Relaxed structures from a DFT study of interstitial O in amorphous InGaZnO4

They can include metastable forms and reference structures, such as a clean host or a free molecule. Learned potentials proposed many of the starting structures, and made any amorphous part.

A periodic cell (Ga24In24O97Zn24), relaxed in r2SCAN:
169
Lattice="12.9318 0 0 0 12.9318 0 0 0 12.9318" pbc="T T T"
O 10.54 7.843 0.026
O 11.11 1.656 0.085
In 7.765 3.521 0.137
O 4.604 8.631 0.176
In 6.394 7.169 0.347
Zn 2.739 9.042 0.26
Zn 11.128 6.076 0.4
O 0.151 6.271 0.39
O 7.947 1.406 0.484
O 1.599 11.912 0.486
O 2.531 1.597 0.613
Ga 3.318 5.479 0.692
O 7.795 5.581 0.682
O 5.034 0.967 0.818
Ga 1.402 3.019 0.873
O 1.02 9.139 0.944
Ga 0.2 10.83 1.024
In 5.599 10.21 1.177
O 4.962 5.848 1.311
In 11.009 3.272 1.514
Ga 8.683 11.573 1.56
Ga 0.564 7.527 1.677
O 2.273 4.361 1.794
Zn 10.44 8.62 1.773
Zn 2.653 12.831 1.762
O 6.84 8.651 1.868
O 6.857 11.825 1.918
O 0.011 2.63 1.975
O 8.934 3.364 1.994
O 10.851 5.336 2.233
O 4.065 11.348 2.277
O 9.544 10.187 2.413
In 8.73 5.466 2.54
O 9.645 12.87 2.482
O 1.939 6.739 2.598
In 8.412 1.508 2.784
O 12.164 8.108 2.836
O 12.584 11.059 2.755
In 5.293 0.156 2.886
Zn 5.341 5.441 3.08
O 9.38 7.441 3.107
O 6.441 1.847 3.206
O 3.084 0.757 3.389
Ga 1.496 5.022 3.387
In 8.01 8.98 3.539
Zn 10.864 11.654 3.466
O 2.378 9.189 3.58
Ga 12.913 2.342 3.828
O 11.115 2.729 3.845
O 7.117 5.041 3.832
Zn 0.405 9.627 3.805
Ga 3.656 10.497 3.901
Zn 3.263 2.587 3.966
In 11.164 6.564 3.992
O 4.652 6.971 4.09
Ga 2.856 7.492 4.114
O 1.501 3.311 4.197
O 4.556 3.928 4.175
O 5.329 9.785 4.225
O 12.834 5.388 4.375
O 0.261 0.717 4.618
In 6.441 3.159 4.819
O 5.434 12.554 4.944
Ga 1.997 0.221 4.993
O 8.522 2.255 5.003
O 9.483 5.184 4.952
O 2.36 5.814 4.95
O 8.198 10.307 5.066
O 2.678 11.462 5.122
Ga 10.024 3.355 5.152
O 7.216 7.601 5.241
Ga 5.408 8.259 5.282
O 10.695 11.934 5.354
Zn 6.478 11.053 5.533
Zn 4.213 5.377 5.622
Ga 7.635 5.784 5.568
O 0.341 9.49 5.705
O 3.063 1.507 5.858
Ga 0.844 5.358 6.008
O 11.326 7.139 6.011
O 3.37 8.27 5.954
Zn 12.11 12.851 6.227
O 6.138 4.855 6.304
Ga 9.403 11.09 6.416
Zn 8.072 1.225 6.638
Zn 1.614 10.672 6.59
In 4.808 0.579 6.652
O 6.262 2.137 6.691
O 4.29 7.262 6.666
Ga 12.709 8.131 6.738
O 0.555 3.741 6.817
O 5.913 9.425 6.849
O 7.803 12.201 6.811
O 10.485 3.552 6.902
O 1.01 12.575 6.937
In 10.36 5.672 7.146
O 3.395 4.523 7.227
In 7.823 8.421 7.205
O 9.6 9.36 7.194
In 2.303 2.726 7.339
O 8.381 6.209 7.3
O 0.882 6.659 7.301
In 5.292 3.734 7.985
O 11.762 1.042 8.074
In 4.221 9.03 8.084
O 10.281 11.634 8.089
O 2.498 10.138 8.168
O 4.113 1.932 8.345
In 12.086 3.216 8.307
O 5.146 12.387 8.365
O 12.421 8.669 8.466
O 8.544 1.168 8.643
Zn 2.798 5.864 8.592
Zn 10.769 9.796 8.735
O 11.523 5.29 8.787
In 0.674 0.12 8.947
Ga 10.236 0.33 8.912
In 7.171 12.324 8.851
O 1.235 2.295 9.092
O 7.213 7.79 9.085
Zn 12.786 6.665 9.157
Zn 7.725 5.919 9.276
O 3.084 7.601 9.252
O 6.675 4.191 9.516
Ga 4.44 0.691 9.743
O 3.985 4.483 9.729
In 1.242 9.444 9.682
O 0.082 11.212 9.759
O 7.75 10.704 9.914
Zn 7.512 2.353 9.994
O 5.107 9.401 10.015
O 11.257 2.963 10.213
O 1.287 5.418 10.18
O 3.064 12.376 10.24
Ga 6.911 9.117 10.333
O 6.304 0.763 10.453
O 9.246 5.887 10.497
In 2.268 3.531 10.62
O 10.217 9.309 10.568
O 10.237 12.77 10.713
Ga 10.081 4.289 10.903
O 0.183 7.87 10.863
Ga 5.321 4.607 10.996
Zn 4.083 10.851 10.972
O 0.168 0.661 11.079
O 3.584 1.791 11.112
In 4.054 7.794 11.083
Zn 9.271 10.896 11.142
Zn 11.973 11.934 11.242
O 8.736 3.034 11.278
O 2.642 9.546 11.292
O 5.561 6.363 11.415
Zn 9.246 7.638 11.404
Ga 12.164 2.229 11.64
Ga 1.031 6.455 11.708
Zn 11.733 8.935 11.784
In 2.083 0.318 11.868
O 7.535 8.433 11.913
O 0.727 3.234 12.101
O 5.893 3.282 12.159
Zn 9.527 0.823 12.347
O 5.41 11.292 12.298
O 3.446 4.058 12.419
O 2.67 6.82 12.493
In 6.565 0.033 12.596
O 10.837 4.388 12.574
O 11.845 10.685 12.672
O 8.598 11.848 12.674
Ga 4.301 2.364 12.789

A periodic cell (Ga24In24O97Zn24), relaxed in HSE06:
169
Lattice="12.9318 0 0 0 12.9318 0 0 0 12.9318" pbc="T T T"
O 10.548 7.837 0.019
O 11.097 1.67 0.077
In 7.744 3.513 0.146
O 4.616 8.632 0.17
Zn 2.741 9.028 0.233
Zn 11.157 6.076 0.415
O 0.165 6.312 0.366
In 6.387 7.163 0.352
O 7.924 1.406 0.484
O 1.615 11.914 0.473
O 2.507 1.589 0.595
Ga 3.315 5.468 0.693
O 7.77 5.564 0.7
O 5.014 0.965 0.828
Ga 1.41 3.034 0.862
O 1.043 9.148 0.964
Ga 0.222 10.835 1.017
In 5.597 10.201 1.194
O 4.949 5.855 1.315
In 11.006 3.274 1.51
Ga 8.662 11.572 1.572
Ga 0.571 7.538 1.68
Zn 2.704 12.843 1.73
O 2.247 4.381 1.808
Zn 10.436 8.619 1.767
O 6.83 8.647 1.878
O 6.845 11.818 1.935
O 0.006 2.639 1.956
O 8.936 3.356 1.984
O 10.845 5.333 2.241
O 4.073 11.342 2.297
O 9.526 10.182 2.402
In 8.732 5.459 2.534
O 9.624 12.874 2.477
O 1.91 6.744 2.632
O 12.576 11.057 2.736
In 8.414 1.516 2.783
O 12.156 8.103 2.823
In 5.3 0.142 2.908
Zn 5.342 5.439 3.081
O 9.372 7.432 3.096
O 6.456 1.817 3.23
O 3.102 0.769 3.384
Ga 1.475 5.026 3.406
Zn 10.857 11.654 3.446
In 8.016 8.968 3.534
O 2.373 9.181 3.603
Ga 12.907 2.325 3.8
O 11.115 2.723 3.835
O 7.125 5.032 3.823
Zn 0.404 9.636 3.802
Ga 3.641 10.491 3.914
Zn 3.246 2.603 3.975
In 11.162 6.573 3.982
O 4.646 6.961 4.093
Ga 2.854 7.483 4.13
O 1.476 3.307 4.192
O 4.568 3.918 4.178
O 5.305 9.776 4.245
O 12.823 5.404 4.4
O 0.272 0.71 4.599
In 6.449 3.16 4.809
O 9.482 5.183 4.938
Ga 2.01 0.232 4.958
O 8.529 2.261 5.003
O 2.358 5.797 4.962
O 8.185 10.298 5.048
O 5.421 12.544 4.959
Ga 10.03 3.361 5.138
O 2.662 11.472 5.118
O 7.213 7.591 5.239
Ga 5.408 8.245 5.281
O 10.673 11.932 5.335
Zn 6.465 11.033 5.533
Zn 4.219 5.367 5.625
Ga 7.644 5.777 5.558
O 0.307 9.534 5.702
O 3.047 1.5 5.876
Ga 0.842 5.381 6.024
O 11.28 7.188 5.984
O 3.376 8.234 5.96
Zn 12.111 12.816 6.196
O 6.166 4.831 6.296
Ga 9.39 11.089 6.403
Zn 8.057 1.21 6.624
O 4.286 7.259 6.645
Zn 1.605 10.689 6.601
In 4.799 0.581 6.65
O 6.254 2.126 6.667
Ga 12.666 8.175 6.723
O 7.803 12.19 6.815
O 10.517 3.583 6.873
O 0.594 3.778 6.866
O 5.907 9.395 6.857
O 0.971 12.573 6.959
In 10.376 5.693 7.113
O 3.441 4.503 7.245
In 7.812 8.405 7.194
O 9.557 9.378 7.2
O 8.399 6.207 7.285
O 0.833 6.716 7.263
In 2.318 2.73 7.357
In 5.318 3.705 7.968
O 11.727 1.084 8.095
In 4.226 8.999 8.092
O 10.3 11.645 8.067
O 2.498 10.083 8.156
O 4.128 1.927 8.345
In 12.077 3.253 8.305
O 5.158 12.406 8.356
O 12.412 8.719 8.455
O 8.527 1.148 8.645
O 11.542 5.324 8.739
Zn 2.881 5.804 8.664
Zn 10.738 9.795 8.73
In 7.161 12.315 8.847
In 0.601 0.172 8.933
Ga 10.221 0.322 8.911
O 1.245 2.293 9.092
Zn 12.82 6.684 9.12
O 7.242 7.79 9.08
Zn 7.761 5.917 9.256
O 3.175 7.55 9.251
O 6.679 4.183 9.497
In 1.232 9.489 9.681
Ga 4.449 0.691 9.752
O 3.995 4.433 9.759
O 0.127 11.263 9.781
O 7.736 10.713 9.921
Zn 7.522 2.332 10.003
O 5.125 9.387 10.013
O 11.263 3.012 10.219
O 1.316 5.419 10.179
Ga 6.925 9.107 10.327
O 3.133 12.361 10.296
O 6.3 0.755 10.467
O 9.261 5.887 10.495
In 2.26 3.521 10.644
O 10.208 9.32 10.573
O 10.235 12.762 10.711
O 0.204 7.885 10.832
Ga 10.066 4.292 10.933
Ga 5.365 4.6 10.969
Zn 4.117 10.825 10.996
O 0.167 0.689 11.083
O 3.569 1.793 11.109
In 4.08 7.788 11.088
Zn 9.255 10.908 11.144
O 8.711 3.061 11.29
O 2.655 9.519 11.267
Zn 11.98 11.953 11.251
O 5.563 6.346 11.425
Zn 9.248 7.639 11.409
Ga 12.155 2.251 11.641
Ga 1.052 6.48 11.688
Zn 11.73 8.932 11.772
In 2.075 0.31 11.85
O 7.526 8.412 11.909
O 0.711 3.252 12.102
O 5.87 3.297 12.175
O 5.434 11.28 12.332
Zn 9.528 0.791 12.386
O 3.389 4.021 12.464
O 2.684 6.814 12.489
In 6.547 0.034 12.615
O 10.831 4.392 12.593
O 11.881 10.68 12.658
O 8.595 11.856 12.691
Ga 4.283 2.354 12.783

A periodic cell (Ga24In24O97Zn24, charge -1, net moment 1 μB), relaxed in r2SCAN:
169
Lattice="12.9318 0 0 0 12.9318 0 0 0 12.9318" pbc="T T T"
O 10.521 7.841 0.016
O 11.106 1.65 0.1
In 7.77 3.528 0.122
O 4.568 8.638 0.17
In 6.379 7.176 0.34
Zn 2.709 9.08 0.258
Zn 11.121 6.081 0.395
O 0.149 6.254 0.401
O 7.942 1.413 0.46
O 1.603 11.868 0.502
O 2.518 1.556 0.64
Ga 3.316 5.472 0.712
O 7.797 5.592 0.653
O 5.058 0.988 0.821
Ga 1.457 3.044 0.876
O 0.96 9.109 0.882
Ga 0.169 10.812 1.011
In 5.567 10.225 1.142
O 4.964 5.845 1.315
In 11.03 3.28 1.519
Ga 8.659 11.561 1.558
Ga 0.553 7.517 1.69
Zn 10.402 8.611 1.771
O 6.835 8.676 1.821
Zn 2.611 12.811 1.808
O 2.276 4.39 1.861
O 6.832 11.841 1.868
O 0.044 2.65 1.974
O 8.94 3.369 1.978
O 10.844 5.345 2.231
O 4.068 11.361 2.283
O 9.523 10.184 2.407
In 8.716 5.475 2.52
O 9.619 12.864 2.476
O 1.894 6.77 2.679
O 12.556 11.062 2.738
In 8.402 1.515 2.763
O 12.137 8.114 2.827
In 5.276 0.164 2.886
Zn 5.297 5.463 3.11
O 9.347 7.447 3.101
O 6.434 1.855 3.2
O 3.077 0.775 3.408
O 2.37 9.231 3.444
Ga 1.504 5.058 3.455
In 7.935 8.973 3.549
Zn 10.822 11.622 3.464
Ga 0.001 2.349 3.823
O 11.129 2.732 3.825
O 7.106 5.062 3.807
Zn 0.413 9.643 3.78
Ga 3.694 10.459 3.908
Zn 3.259 2.604 4.002
In 11.146 6.575 3.99
O 4.603 6.965 4.126
O 4.54 3.954 4.228
Ga 2.823 7.577 4.201
O 5.389 9.755 4.185
O 1.497 3.334 4.251
O 12.811 5.395 4.419
O 0.271 0.729 4.629
In 6.441 3.167 4.81
O 9.485 5.18 4.94
O 5.443 12.551 4.936
Ga 1.997 0.207 5.029
O 8.533 2.253 4.981
O 2.346 5.869 5.033
O 8.219 10.368 5.003
Ga 10.032 3.356 5.13
O 2.702 11.456 5.099
O 7.207 7.619 5.225
Ga 5.332 8.261 5.362
O 10.71 11.93 5.353
Ga 7.639 5.805 5.548
Zn 6.473 11.033 5.534
Zn 4.245 5.487 5.698
O 0.343 9.482 5.678
O 3.379 8.582 5.821
O 3.067 1.498 5.882
Ga 0.826 5.384 6.049
O 11.264 7.176 6.004
Zn 12.136 12.822 6.234
O 6.232 4.776 6.291
Ga 9.392 11.092 6.393
Zn 8.086 1.223 6.616
Zn 1.7 10.591 6.555
In 4.816 0.557 6.651
O 6.272 2.102 6.681
Ga 12.649 8.164 6.731
O 7.807 12.215 6.803
O 10.513 3.543 6.879
O 0.582 3.772 6.88
O 4.767 7.096 6.873
O 5.95 9.523 6.864
O 1.043 12.532 6.92
In 10.367 5.664 7.134
In 7.781 8.429 7.194
O 9.564 9.371 7.177
O 3.436 4.516 7.256
O 8.394 6.219 7.286
O 0.804 6.701 7.312
In 2.325 2.735 7.355
In 5.335 3.714 7.956
In 4.164 8.883 7.974
O 11.798 1.018 8.079
O 10.263 11.632 8.086
O 2.511 10.115 8.189
In 12.092 3.191 8.315
O 4.136 1.943 8.353
O 5.147 12.399 8.386
O 12.378 8.694 8.463
O 8.568 1.172 8.63
Zn 2.884 5.801 8.668
Zn 10.724 9.79 8.725
O 11.502 5.267 8.799
In 7.179 12.323 8.834
In 0.754 0.081 8.948
Ga 10.259 0.324 8.908
O 1.263 2.263 9.102
Zn 12.795 6.635 9.148
O 7.298 7.806 9.109
Zn 7.772 5.93 9.238
O 2.999 7.565 9.27
O 6.702 4.202 9.495
Ga 4.446 0.704 9.747
In 1.224 9.411 9.66
O 3.997 4.447 9.78
O 0.096 11.201 9.756
O 7.715 10.724 9.944
Zn 7.55 2.335 9.975
O 5.073 9.353 9.95
O 11.266 2.941 10.223
O 1.281 5.374 10.195
O 3.015 12.401 10.194
Ga 6.876 9.123 10.318
O 6.319 0.781 10.449
O 9.256 5.891 10.502
In 2.265 3.498 10.65
O 10.202 9.309 10.566
O 10.238 12.767 10.711
O 0.164 7.832 10.849
Ga 10.104 4.295 10.893
Ga 5.405 4.629 10.946
Zn 4.062 10.84 10.857
O 0.18 0.642 11.091
O 3.599 1.767 11.138
In 4.021 7.807 11.079
Zn 9.261 10.892 11.14
Zn 11.976 11.924 11.219
O 8.734 3.065 11.259
O 2.62 9.554 11.279
O 5.544 6.381 11.405
Zn 9.214 7.651 11.391
Ga 12.171 2.2 11.654
Ga 1.024 6.43 11.713
Zn 11.725 8.92 11.775
In 2.09 0.289 11.894
O 7.505 8.452 11.907
O 0.716 3.214 12.119
O 5.869 3.336 12.176
O 5.347 11.314 12.249
Zn 9.534 0.796 12.366
O 3.333 3.984 12.518
O 2.664 6.794 12.494
In 6.556 0.022 12.584
O 10.841 4.388 12.573
O 11.821 10.682 12.653
O 8.591 11.849 12.67
Ga 4.304 2.364 12.804

A periodic cell (Ga24In24O97Zn24, charge -1, net moment 1 μB), relaxed in HSE06:
169
Lattice="12.9318 0 0 0 12.9318 0 0 0 12.9318" pbc="T T T"
O 10.525 7.834 0.01
O 11.092 1.668 0.087
In 7.742 3.515 0.138
O 4.591 8.632 0.163
Zn 2.721 9.045 0.236
In 6.373 7.169 0.339
Zn 11.151 6.083 0.413
O 0.162 6.301 0.385
O 7.918 1.409 0.469
O 1.608 11.894 0.485
O 2.501 1.566 0.613
Ga 3.315 5.469 0.707
O 7.77 5.569 0.673
O 5.029 0.976 0.824
Ga 1.45 3.055 0.868
O 0.997 9.126 0.915
Ga 0.198 10.822 1.007
In 5.573 10.206 1.173
O 4.953 5.853 1.317
In 11.02 3.281 1.517
Ga 8.645 11.562 1.567
Ga 0.565 7.534 1.698
Zn 10.402 8.608 1.765
O 6.832 8.662 1.836
Zn 2.674 12.829 1.762
O 2.248 4.41 1.852
O 6.827 11.83 1.893
O 0.03 2.655 1.957
O 8.938 3.359 1.974
O 10.836 5.34 2.24
O 4.077 11.354 2.301
O 9.512 10.18 2.394
In 8.719 5.47 2.515
O 9.605 12.868 2.471
O 1.881 6.776 2.703
O 12.556 11.059 2.724
In 8.406 1.519 2.767
O 12.133 8.108 2.818
In 5.29 0.144 2.907
Zn 5.308 5.463 3.106
O 9.347 7.437 3.093
O 6.449 1.823 3.223
O 3.099 0.788 3.394
Zn 10.819 11.618 3.439
Ga 1.492 5.063 3.459
In 7.949 8.957 3.548
O 2.37 9.218 3.483
Ga 12.927 2.342 3.799
O 11.129 2.731 3.823
O 7.119 5.055 3.8
Zn 0.419 9.654 3.784
Ga 3.679 10.458 3.925
Zn 3.25 2.62 4.006
In 11.15 6.581 3.981
O 4.606 6.95 4.134
O 1.481 3.332 4.229
O 4.559 3.943 4.219
Ga 2.832 7.565 4.219
O 5.364 9.747 4.199
O 12.807 5.406 4.43
O 0.285 0.725 4.6
In 6.451 3.167 4.798
O 9.486 5.185 4.93
Ga 2.015 0.224 4.974
O 8.539 2.259 4.982
O 2.347 5.851 5.034
O 8.208 10.358 4.988
O 5.424 12.535 4.951
Ga 10.033 3.365 5.122
O 2.678 11.468 5.099
O 7.209 7.612 5.226
O 10.687 11.924 5.329
Ga 5.333 8.251 5.363
Ga 7.646 5.799 5.541
Zn 6.462 11.012 5.533
Zn 4.252 5.472 5.691
O 0.317 9.523 5.682
O 3.403 8.534 5.848
O 3.051 1.492 5.893
O 11.251 7.208 5.98
Ga 0.826 5.395 6.053
Zn 12.134 12.791 6.182
O 6.258 4.754 6.285
Ga 9.381 11.088 6.38
In 4.804 0.562 6.647
Zn 8.066 1.21 6.605
Zn 1.668 10.634 6.576
O 6.26 2.093 6.655
Ga 12.633 8.193 6.721
O 7.812 12.203 6.807
O 10.53 3.577 6.858
O 0.611 3.794 6.907
O 4.779 7.08 6.873
O 5.947 9.498 6.87
O 0.989 12.545 6.943
In 10.376 5.691 7.103
In 7.77 8.414 7.191
O 9.528 9.382 7.182
O 3.472 4.49 7.257
O 8.405 6.216 7.275
O 0.79 6.739 7.276
In 2.335 2.734 7.371
In 5.353 3.689 7.938
In 4.16 8.87 7.973
O 11.745 1.071 8.1
O 10.289 11.64 8.061
O 2.504 10.082 8.176
In 12.075 3.239 8.308
O 4.146 1.937 8.351
O 5.158 12.419 8.368
O 12.383 8.734 8.452
O 8.539 1.151 8.638
O 11.528 5.31 8.739
Zn 2.943 5.777 8.681
Zn 10.703 9.786 8.717
In 7.163 12.31 8.828
In 0.634 0.147 8.925
Ga 10.229 0.315 8.905
O 1.261 2.267 9.098
Zn 12.83 6.657 9.123
O 7.321 7.8 9.105
Zn 7.787 5.919 9.227
O 3.056 7.537 9.264
O 6.688 4.187 9.484
In 1.225 9.46 9.666
Ga 4.453 0.701 9.756
O 3.988 4.422 9.792
O 0.137 11.254 9.782
O 5.09 9.334 9.949
O 7.703 10.724 9.94
Zn 7.539 2.317 9.995
O 11.27 3.001 10.227
O 1.29 5.388 10.203
Ga 6.887 9.109 10.313
O 3.118 12.374 10.279
O 6.307 0.765 10.468
O 9.265 5.881 10.496
O 10.194 9.32 10.568
In 2.25 3.508 10.66
O 10.232 12.761 10.707
O 0.184 7.863 10.83
Ga 10.076 4.291 10.933
Ga 5.402 4.614 10.938
Zn 4.111 10.807 10.911
O 0.171 0.676 11.09
O 3.572 1.788 11.121
In 4.042 7.794 11.07
Zn 9.241 10.903 11.139
Zn 11.978 11.944 11.233
O 8.708 3.07 11.28
O 2.639 9.525 11.266
O 5.54 6.359 11.411
Zn 9.22 7.646 11.39
Ga 12.16 2.232 11.65
Ga 1.039 6.465 11.699
Zn 11.717 8.924 11.767
In 2.078 0.294 11.865
O 7.502 8.424 11.9
O 0.706 3.236 12.117
O 5.852 3.331 12.182
O 5.402 11.279 12.294
Zn 9.529 0.78 12.393
O 3.319 3.979 12.528
O 2.676 6.799 12.492
In 6.54 0.019 12.608
O 10.833 4.393 12.596
O 11.857 10.681 12.647
O 8.591 11.856 12.685
Ga 4.283 2.353 12.79

A periodic cell (Ga24In24O97Zn24, charge -2), relaxed in r2SCAN:
169
Lattice="12.9318 0 0 0 12.9318 0 0 0 12.9318" pbc="T T T"
O 11.23 1.615 0.126
Zn 10.934 6.088 0.312
O 12.915 6.223 0.337
In 6.467 7.185 0.322
O 4.261 8.839 0.326
Zn 2.557 9.73 0.255
O 7.897 5.647 0.554
O 1.75 11.629 0.586
O 5.456 1.246 0.804
O 2.577 1.339 0.829
Ga 3.326 5.431 0.768
O 0.849 9.095 0.846
Ga 1.662 2.939 0.959
Ga 0.108 10.791 1.089
In 5.436 10.304 1.183
O 4.98 5.907 1.293
In 11.136 3.337 1.41
Ga 0.353 7.523 1.615
Ga 8.623 11.543 1.616
O 8.998 3.19 1.715
O 6.769 8.737 1.723
Zn 10.255 8.554 1.774
O 6.811 11.798 1.872
O 0.122 2.766 1.995
O 2.303 4.389 1.976
Zn 2.417 12.782 2.131
O 10.802 5.322 2.158
O 9.755 12.812 2.345
In 8.688 5.273 2.445
O 4.069 11.634 2.434
O 9.423 10.14 2.483
O 1.735 6.781 2.556
O 11.935 8.051 2.729
In 5.537 0.333 2.795
O 12.648 11.129 2.826
O 9.174 7.339 3.031
Zn 5.281 5.442 3.084
In 9.093 1.613 3.204
O 7.078 1.595 3.374
Ga 1.361 5.051 3.443
Zn 10.821 11.468 3.436
O 1.737 0.941 3.522
In 7.789 8.869 3.519
O 11.066 2.656 3.655
O 7.082 4.898 3.697
O 2.641 9.295 3.714
Ga 0.113 2.141 3.771
Ga 2.808 7.507 3.874
In 11.02 6.588 3.956
O 4.552 7 4.008
Zn 0.871 10.126 3.977
Zn 3.06 2.585 4.145
Ga 3.902 10.755 4.127
O 4.615 1.515 4.228
O 4.368 4.148 4.244
O 5.437 9.595 4.162
O 1.362 3.434 4.425
O 12.668 5.399 4.432
In 6.171 3.021 4.623
O 9.498 5.094 4.844
O 2.277 11.478 4.939
O 2.214 6.008 4.966
O 5.097 11.988 5.03
O 12.727 1.007 5.208
Ga 10.304 3.395 5.184
O 7.152 7.432 5.182
O 8.191 10.02 5.179
Ga 1.502 0.233 5.322
O 8.971 2.139 5.285
Ga 5.369 8.136 5.32
O 10.611 11.79 5.277
Ga 7.704 5.628 5.464
Zn 4.088 5.53 5.684
O 0.38 9.444 5.692
Zn 6.509 10.889 5.657
Ga 0.765 5.336 6.008
O 11.082 7.28 5.974
O 2.761 1.333 6.164
O 6.309 4.64 6.151
In 4.713 0.585 6.364
Ga 9.396 10.984 6.393
Zn 11.83 12.721 6.508
O 6.309 1.976 6.577
O 4.294 7.331 6.593
Zn 8.123 1.164 6.66
Ga 12.547 8.17 6.678
Zn 1.638 10.592 6.653
O 10.905 3.762 6.837
O 7.825 12.116 6.759
O 5.952 9.395 6.882
O 0.847 12.346 7.05
O 0.757 3.916 7.143
In 7.864 8.364 7.064
In 10.444 5.757 7.236
O 8.447 6.195 7.217
O 3.586 4.602 7.35
O 0.547 6.644 7.27
O 9.569 9.404 7.379
In 2.452 2.833 7.52
In 5.535 3.691 7.834
O 10.518 11.703 7.924
In 4.307 8.745 8.119
O 2.614 9.948 8.097
O 5.046 12.471 8.202
O 11.849 1.043 8.266
O 4.254 2.103 8.392
In 12.234 3.151 8.414
O 12.395 8.681 8.441
O 8.609 0.985 8.676
In 7.042 12.269 8.729
Zn 2.938 5.762 8.83
Zn 10.867 9.886 8.772
Ga 10.319 0.265 8.973
O 11.404 5.214 9.025
O 7.195 7.88 8.985
In 0.87 0.054 9.052
O 1.35 2.215 9.218
Zn 7.85 6.053 9.236
Zn 12.811 6.598 9.171
O 6.463 4.746 9.295
O 2.999 7.548 9.4
Ga 4.45 0.751 9.649
In 1.256 9.334 9.586
O 0.129 11.128 9.735
O 3.851 4.517 10.04
O 5.056 9.393 10.041
O 7.659 10.794 9.981
O 2.974 12.472 10.115
Zn 7.87 1.974 10.246
O 1.163 5.31 10.212
O 6.266 0.681 10.327
O 11.399 2.924 10.311
Ga 6.877 9.13 10.27
O 9.387 6.23 10.379
O 8.635 3.663 10.558
Ga 10.281 4.544 10.564
O 10.302 9.449 10.593
O 10.35 12.645 10.737
In 2.274 3.452 10.794
Ga 5.456 4.869 10.839
Zn 4.052 10.916 10.769
O 0.181 7.843 10.859
Zn 9.229 10.922 11.149
O 0.345 0.53 11.215
O 3.731 1.717 11.221
O 2.56 9.687 11.224
Zn 12.098 11.832 11.236
In 3.877 7.923 11.307
Zn 9.253 7.84 11.361
O 5.498 6.593 11.457
Ga 12.303 2.093 11.661
Ga 0.968 6.381 11.725
Zn 11.786 8.954 11.831
O 7.521 8.564 11.886
In 2.298 0.211 12.035
O 6.042 3.589 12.039
O 8.099 1.552 12.228
O 0.78 3.148 12.239
O 5.138 11.497 12.318
In 6.62 0.024 12.426
Zn 9.753 0.595 12.485
O 10.487 4.415 12.457
O 2.626 6.611 12.472
In 8.16 3.694 12.644
Ga 4.662 2.497 12.684
O 8.577 11.853 12.729
O 3.329 3.792 12.764
O 11.756 10.743 12.751
O 10.498 7.909 12.927
